Relaxed crystal structures

CrVF5 (C2/c), relaxed in PBE:
{"group": "C2/c", "cell": {"a": 8.306, "b": 7.739, "c": 7.758, "beta": 126.38}, "sites": [["V", "4a", 0, 0, 0], ["Cr", "4b", 0, 0.5, 0], ["F", "4e", 0, 0.0168, 0.25], ["F", "8f", 0.2973, -0.0078, 0.1872], ["F", "8f", 0.0078, 0.2506, -0.0127]]}

TiVF6 (Fm-3m), relaxed in PBE:
{"group": "Fm-3m", "cell": {"a": 7.836}, "sites": [["Ti", "4a", 0, 0, 0], ["V", "4b", 0.5, 0.5, 0.5], ["F", "24e", 0.2451, 0, 0]]}

VOF2 (Ima2), relaxed in PBE:
{"group": "Ima2", "cell": {"a": 5.264, "b": 5.259, "c": 7.689}, "sites": [["V", "4b", 0.25, 0.2205, 0], ["O", "4a", 0, 0, 0.0146], ["F", "4a", 0, 0, 0.4736], ["F", "4b", 0.25, 0.2027, 0.7454]]}

TiVF6 (P-31c), relaxed in PBE:
{"group": "P-31c", "cell": {"a": 5.118, "c": 9.295}, "sites": [["V", "2b", 0, 0, 0], ["Ti", "2d", "2/3", "1/3", 0.25], ["F", "12i", 0.344, 0.0568, 0.1255]]}

NbVF6 (P-31c), relaxed in PBE:
{"group": "P-31c", "cell": {"a": 5.178, "c": 9.656}, "sites": [["V", "2b", 0, 0, 0], ["Nb", "2d", "2/3", "1/3", 0.25], ["F", "12i", 0.3391, 0.0423, 0.1231]]}

TiVF6 (P-31c), relaxed in PBE:
{"group": "P-31c", "cell": {"a": 5.063, "c": 9.37}, "sites": [["Ti", "2b", 0, 0, 0], ["V", "2d", "2/3", "1/3", 0.25], ["F", "12i", 0.3299, 0.0434, 0.1202]]}
